Relaxed structures: Im-3m Li(110) on I4/mcm Zr2Si(211)

16 cells of Li(110) on 3 of Zr2Si(211), with [1-1-2] along [01-1]; the film is strained by −0.5% and −1.1% in the plane and +0.4% along its normal. The learned potential PET-MAD placed the film on the substrate, for up to three pairs of terminations. DFT then relaxed up to 6 Å on each side of the interface, with the rest of the substrate held and the rest of the film rigid, and the same atoms of each slab alone.

The interface (Li80Si30Zr60), relaxed in r2SCAN+rVV10:
170
Lattice="-1.4788 8.3394 0 -16.124 0 0 0 0 38.4" pbc="T T F"
Si -11.539 1.375 7.639
Si -6.164 1.375 7.639
Si -0.789 1.375 7.639
Zr -14.278 5.224 7.944
Zr -8.903 5.224 7.944
Zr -3.529 5.224 7.944
Zr -17.041 7.318 8.209
Zr -11.666 7.318 8.209
Zr -6.291 7.318 8.209
Zr -14.261 1.847 8.299
Zr -8.887 1.847 8.299
Zr -3.512 1.847 8.299
Zr -11.679 3.989 8.656
Zr -6.304 3.989 8.656
Zr -0.929 3.989 8.656
Si -14.33 7.863 8.795
Si -8.955 7.863 8.795
Si -3.581 7.863 8.795
Si -15.669 5.917 10.171
Si -10.294 5.917 10.171
Si -4.92 5.917 10.171
Zr -11.462 1.396 10.417
Zr -6.088 1.396 10.417
Zr -0.713 1.396 10.417
Zr -14.26 3.541 10.715
Zr -8.885 3.541 10.715
Zr -3.511 3.541 10.715
Zr -12.978 6.415 10.841
Zr -7.603 6.415 10.841
Zr -2.229 6.415 10.841
Zr -14.259 0.209 11.179
Zr -8.884 0.209 11.179
Zr -3.509 0.209 11.179
Si -11.575 4.034 11.454
Si -6.2 4.034 11.454
Si -0.825 4.034 11.454
Si -12.877 2.134 12.739
Si -7.503 2.134 12.739
Si -2.128 2.134 12.739
Zr -15.549 5.95 12.979
Zr -10.174 5.95 12.979
Zr -4.799 5.95 12.979
Zr -12.967 8.082 13.312
Zr -7.593 8.082 13.312
Zr -2.218 8.082 13.312
Zr -15.565 2.621 13.457
Zr -10.19 2.621 13.457
Zr -4.815 2.621 13.457
Zr -12.984 4.752 13.791
Zr -7.609 4.752 13.791
Zr -2.235 4.752 13.791
Si -14.176 0.229 14.031
Si -8.801 0.229 14.031
Si -3.427 0.229 14.031
Si -16.959 6.665 15.311
Si -11.586 6.663 15.317
Si -6.214 6.666 15.32
Zr -12.778 2.142 15.576
Zr -7.404 2.144 15.578
Zr -2.03 2.143 15.573
Zr -15.563 4.28 15.902
Zr -10.19 4.278 15.91
Zr -4.821 4.28 15.912
Zr -14.275 7.148 16.043
Zr -8.905 7.148 16.045
Zr -3.529 7.151 16.034
Zr -15.578 0.956 16.357
Zr -10.2 0.955 16.359
Zr -4.829 0.959 16.361
Si -12.887 4.761 16.593
Si -7.514 4.764 16.597
Si -2.126 4.768 16.566
Si -14.195 2.836 17.925
Si -8.819 2.837 17.943
Si -3.441 2.835 17.931
Zr -16.91 6.699 18.124
Zr -11.515 6.666 18.128
Zr -6.17 6.685 18.145
Zr -12.795 0.461 18.462
Zr -7.417 0.476 18.462
Zr -2.046 0.474 18.458
Zr -11.497 3.37 18.548
Zr -0.747 3.412 18.542
Zr -6.109 3.409 18.569
Zr -3.55 5.504 18.777
Zr -14.323 5.474 18.856
Zr -8.933 5.484 18.871
Si -10.15 0.938 19.145
Si -15.524 0.977 19.153
Si -4.772 0.968 19.163
Li -3.304 2.711 20.525
Li -14.085 2.771 20.495
Li -8.77 2.714 20.591
Li -17.004 5.231 20.925
Li -6.546 5.037 21.05
Li -12.91 7.182 21.017
Li -7.56 7.677 21.008
Li -2.14 7.735 21.02
Li -10.332 7.898 20.975
Li -4.943 7.926 21.02
Li -11.31 4.854 21.101
Li -15.594 8.149 21.102
Li -11.422 1.675 21.267
Li -5.889 2.086 21.316
Li -0.599 2.15 21.262
Li -3.866 5.278 21.682
Li -14.675 4.962 22.537
Li -9.085 5.972 23.105
Li -3.05 1.202 23.415
Li -13.444 2.468 23.429
Li -7.633 3.327 23.463
Li -1.573 4.121 23.526
Li -9.159 0.38 23.606
Li -10.565 3.072 23.626
Li -6.035 6.45 23.642
Li -6.138 0.621 23.738
Li -4.689 3.665 23.696
Li -12.094 5.707 23.71
Li -3.041 6.972 23.703
Li -16.271 7.14 23.665
Li -13.599 8.232 23.655
Li -16.087 1.408 23.78
Li -0.925 0.164 26.045
Li -14.118 0.685 26.045
Li -11.187 1.206 26.045
Li -8.257 1.728 26.045
Li -5.326 2.249 26.045
Li -2.395 2.77 26.045
Li -15.588 3.291 26.045
Li -12.657 3.812 26.045
Li -9.727 4.334 26.045
Li -6.796 4.855 26.045
Li -3.865 5.376 26.045
Li -17.058 5.897 26.045
Li -14.127 6.419 26.045
Li -11.196 6.94 26.045
Li -8.266 7.461 26.045
Li -5.335 7.982 26.045
Li -8.986 0.171 28.468
Li -6.055 0.692 28.468
Li -3.124 1.213 28.468
Li -16.317 1.734 28.468
Li -13.387 2.255 28.468
Li -10.456 2.776 28.468
Li -7.525 3.298 28.468
Li -4.594 3.819 28.468
Li -1.663 4.34 28.468
Li -14.857 4.861 28.468
Li -11.926 5.383 28.468
Li -8.995 5.904 28.468
Li -6.064 6.425 28.468
Li -3.133 6.946 28.468
Li -16.326 7.468 28.468
Li -13.396 7.989 28.468
Li -0.94 0.184 30.836
Li -14.133 0.705 30.836
Li -11.202 1.226 30.836
Li -8.272 1.748 30.836
Li -5.341 2.269 30.836
Li -2.41 2.79 30.836
Li -15.603 3.311 30.836
Li -12.672 3.833 30.836
Li -9.741 4.354 30.836
Li -6.811 4.875 30.836
Li -3.88 5.396 30.836
Li -17.073 5.917 30.836
Li -14.142 6.439 30.836
Li -11.211 6.96 30.836
Li -8.28 7.481 30.836
Li -5.35 8.002 30.836

The strained slab of Im-3m Li(110) alone (Li80), relaxed in r2SCAN+rVV10:
80
Lattice="-1.4788 8.3394 0 -16.124 0 0 0 0 23.04" pbc="T T F"
Li -0.925 0.181 6.732
Li -14.118 0.703 6.732
Li -11.187 1.224 6.732
Li -8.257 1.745 6.732
Li -5.326 2.266 6.732
Li -2.395 2.788 6.732
Li -15.588 3.309 6.732
Li -12.657 3.83 6.732
Li -9.726 4.351 6.732
Li -6.796 4.872 6.732
Li -3.865 5.394 6.732
Li -17.058 5.915 6.732
Li -14.127 6.436 6.732
Li -11.196 6.957 6.732
Li -8.265 7.478 6.732
Li -5.335 8 6.732
Li -8.972 0.168 9.098
Li -6.041 0.689 9.098
Li -3.11 1.211 9.098
Li -16.303 1.732 9.098
Li -13.372 2.253 9.098
Li -10.442 2.774 9.098
Li -7.511 3.296 9.098
Li -4.58 3.817 9.098
Li -1.649 4.338 9.098
Li -14.842 4.859 9.098
Li -11.912 5.38 9.098
Li -8.981 5.902 9.098
Li -6.05 6.423 9.098
Li -3.119 6.944 9.098
Li -16.312 7.465 9.098
Li -13.381 7.986 9.098
Li -0.909 0.16 11.517
Li -14.102 0.681 11.517
Li -11.171 1.203 11.517
Li -8.241 1.724 11.517
Li -5.31 2.245 11.517
Li -2.379 2.766 11.517
Li -15.572 3.287 11.517
Li -12.641 3.809 11.517
Li -9.71 4.33 11.517
Li -6.779 4.851 11.517
Li -3.849 5.372 11.517
Li -17.042 5.894 11.517
Li -14.111 6.415 11.517
Li -11.18 6.936 11.517
Li -8.249 7.457 11.517
Li -5.319 7.978 11.517
Li -8.97 0.167 13.94
Li -6.039 0.688 13.94
Li -3.108 1.209 13.94
Li -16.301 1.73 13.94
Li -13.37 2.251 13.94
Li -10.44 2.773 13.94
Li -7.509 3.294 13.94
Li -4.578 3.815 13.94
Li -1.647 4.336 13.94
Li -14.84 4.857 13.94
Li -11.909 5.379 13.94
Li -8.979 5.9 13.94
Li -6.048 6.421 13.94
Li -3.117 6.942 13.94
Li -16.31 7.464 13.94
Li -13.379 7.985 13.94
Li -0.924 0.18 16.308
Li -14.117 0.701 16.308
Li -11.186 1.222 16.308
Li -8.255 1.744 16.308
Li -5.325 2.265 16.308
Li -2.394 2.786 16.308
Li -15.587 3.307 16.308
Li -12.656 3.829 16.308
Li -9.725 4.35 16.308
Li -6.795 4.871 16.308
Li -3.864 5.392 16.308
Li -17.057 5.913 16.308
Li -14.126 6.435 16.308
Li -11.195 6.956 16.308
Li -8.264 7.477 16.308
Li -5.333 7.998 16.308
